Relaxed structures from a DFT study of a free-standing 3.07 nm thick (111) film of CoSi2 (Fm-3m); 30 atomic layers, both faces Si-terminated and cut 0.77 Å above the next Co layer, with 8.2 H atoms/nm² adsorbed in an ordered layer on the top face

They can include metastable forms, forms that only their symmetry keeps from distorting, and reference structures, such as a clean host or a free molecule. Many lattices were held, and may come from another functional.

A film (10 Co, 1 H and 20 Si atoms), relaxed in PBEsol:
31
Lattice="3.757 0 0 1.8785 3.2536 0 0 0 44.1" pbc="T T F"
Si 3.761 2.172 7.625
Co 1.883 1.088 8.272
Si 0.004 0.003 9.033
Si 1.881 1.089 10.564
Co 0.002 0.004 11.337
Si 3.759 2.173 12.081
Si 3.755 0.006 13.639
Co 3.756 2.175 14.389
Si 1.877 1.09 15.15
Si 3.752 2.176 16.688
Co 1.874 1.091 17.453
Si 3.752 0.007 18.218
Si 1.87 1.094 19.754
Co 3.748 0.009 20.522
Si 3.748 2.178 21.286
Si 3.741 0.013 22.825
Co 3.741 2.183 23.585
Si 1.862 1.099 24.355
Si 3.731 2.19 25.888
Co 1.852 1.105 26.655
Si 3.73 0.022 27.414
Si 1.834 1.119 28.962
Co 3.712 0.035 29.715
Si 3.712 2.204 30.488
Si 3.705 0.043 32.008
Co 3.705 2.213 32.803
Si 1.828 1.128 33.553
Si 3.709 2.212 35.054
Co 1.799 1.146 35.955
Si 3.679 0.06 36.425
H 2.404 0.79 37.373

A film (10 Co, 1 H and 20 Si atoms), relaxed in PBEsol:
31
Lattice="3.757 0 0 1.8785 3.2536 0 0 0 44.1" pbc="T T F"
Si 3.766 2.173 7.6
Co 1.887 1.089 8.247
Si 0.008 0.004 9.016
Si 1.884 1.087 10.538
Co 0.005 0.002 11.319
Si 3.761 2.171 12.073
Si 3.755 0.004 13.619
Co 3.754 2.173 14.381
Si 1.875 1.089 15.14
Si 3.75 2.175 16.68
Co 1.871 1.091 17.443
Si 3.749 0.007 18.22
Si 1.869 1.093 19.745
Co 3.747 0.009 20.52
Si 3.747 2.178 21.293
Si 3.744 0.011 22.823
Co 3.743 2.18 23.593
Si 1.865 1.096 24.364
Si 3.743 2.183 25.898
Co 1.864 1.099 26.666
Si 3.743 0.015 27.451
Si 1.866 1.1 28.968
Co 3.745 0.015 29.757
Si 3.745 2.185 30.514
Si 3.747 0.017 32.038
Co 3.746 2.187 32.844
Si 1.869 1.102 33.479
Si 3.773 2.179 35.188
Co 1.895 1.095 35.698
Si 0.016 0.01 36.472
H 3.758 0.011 37.986

A film (10 Co, 1 H and 20 Si atoms), relaxed in PBEsol:
31
Lattice="3.757 0 0 1.8785 3.2536 0 0 0 44.1" pbc="T T F"
Si 3.767 2.174 7.611
Co 1.888 1.089 8.258
Si 0.01 0.004 9.02
Si 1.888 1.087 10.551
Co 0.009 0.002 11.324
Si 3.764 2.171 12.07
Si 3.752 0.003 13.626
Co 3.751 2.172 14.378
Si 1.872 1.088 15.14
Si 3.749 2.176 16.679
Co 1.87 1.092 17.445
Si 3.749 0.007 18.211
Si 1.867 1.092 19.747
Co 3.745 0.007 20.517
Si 3.745 2.177 21.283
Si 3.744 0.012 22.822
Co 3.744 2.182 23.585
Si 1.866 1.097 24.358
Si 3.742 2.182 25.89
Co 1.863 1.097 26.66
Si 3.74 0.011 27.423
Si 1.853 1.089 28.969
Co 3.729 0.003 29.725
Si 3.726 2.17 30.501
Si 5.593 3.245 32.021
Co 3.712 2.158 32.818
Si 1.831 1.072 33.569
Si 3.704 2.152 35.07
Co 1.857 1.086 35.97
Si 3.734 0 36.441
H 1.245 0.73 37.388

A film (10 Co, 1 H and 20 Si atoms), relaxed in PBEsol:
31
Lattice="3.757 0 0 1.8785 3.2536 0 0 0 44.1" pbc="T T F"
Si 3.764 2.172 7.619
Co 1.885 1.087 8.266
Si 0.006 0.003 9.026
Si 1.883 1.088 10.558
Co 0.004 0.003 11.33
Si 3.76 2.172 12.074
Si 3.755 0.005 13.632
Co 3.754 2.174 14.382
Si 1.875 1.089 15.142
Si 3.75 2.176 16.681
Co 1.872 1.091 17.445
Si 3.75 0.006 18.209
Si 1.869 1.094 19.745
Co 3.747 0.01 20.513
Si 3.747 2.179 21.276
Si 3.746 0.016 22.816
Co 3.745 2.185 23.575
Si 1.867 1.102 24.346
Si 3.743 2.196 25.879
Co 1.864 1.113 26.646
Si 3.742 0.03 27.406
Si 1.86 1.133 28.953
Co 3.737 0.05 29.707
Si 3.736 2.221 30.481
Si 3.731 0.066 32.001
Co 3.73 2.238 32.796
Si 1.849 1.153 33.546
Si 3.722 2.243 35.048
Co 1.874 1.177 35.948
Si 3.752 0.093 36.418
H 1.267 0.822 37.368

A film (10 Co, 1 H and 20 Si atoms), relaxed in PBEsol:
31
Lattice="3.757 0 0 1.8785 3.2536 0 0 0 44.1" pbc="T T F"
Si 3.758 2.172 7.611
Co 1.88 1.088 8.258
Si 3.758 0.003 9.017
Si 1.878 1.089 10.549
Co 3.757 0.005 11.321
Si 3.757 2.174 12.064
Si 3.756 0.006 13.622
Co 3.756 2.176 14.371
Si 1.877 1.092 15.13
Si 3.756 2.179 16.67
Co 1.877 1.094 17.432
Si 3.756 0.01 18.195
Si 1.882 1.097 19.732
Co 3.761 0.013 20.497
Si 3.762 2.182 21.259
Si 0.016 0.014 22.8
Co 3.774 2.183 23.558
Si 1.897 1.099 24.327
Si 3.793 2.186 25.861
Co 1.916 1.102 26.626
Si 0.04 0.019 27.382
Si 1.941 1.107 28.931
Co 0.065 0.024 29.681
Si 3.824 2.194 30.453
Si 0.08 0.028 31.973
Co 3.839 2.199 32.768
Si 1.962 1.116 33.518
Si 3.846 2.205 35.019
Co 1.968 1.085 35.92
Si 0.09 0.001 36.389
H 1.971 1.789 37.339

A film (10 Co, 1 H and 20 Si atoms), relaxed in r2SCAN:
31
Lattice="3.757 0 0 1.8785 3.2536 0 0 0 44.1" pbc="T T F"
Si 3.753 2.174 7.589
Co 1.875 1.089 8.241
Si 3.753 0.005 9.01
Si 1.875 1.091 10.529
Co 3.753 0.007 11.31
Si 3.753 2.176 12.063
Si 3.753 0.01 13.612
Co 3.753 2.18 14.365
Si 1.875 1.096 15.123
Si 3.753 2.183 16.664
Co 1.875 1.099 17.423
Si 3.753 0.016 18.191
Si 1.875 1.104 19.725
Co 3.753 0.019 20.489
Si 3.753 2.188 21.248
Si 3.753 0.024 22.788
Co 3.753 2.194 23.55
Si 1.875 1.11 24.315
Si 3.753 2.199 25.85
Co 1.875 1.115 26.616
Si 3.753 0.031 27.374
Si 1.875 1.12 28.919
Co 3.753 0.037 29.674
Si 3.753 2.207 30.454
Si 3.753 0.037 31.965
Co 3.753 2.206 32.766
Si 1.875 1.123 33.515
Si 3.753 2.221 35.016
Co 1.875 1.099 35.919
Si 3.753 0.008 36.377
H 1.875 1.833 37.325
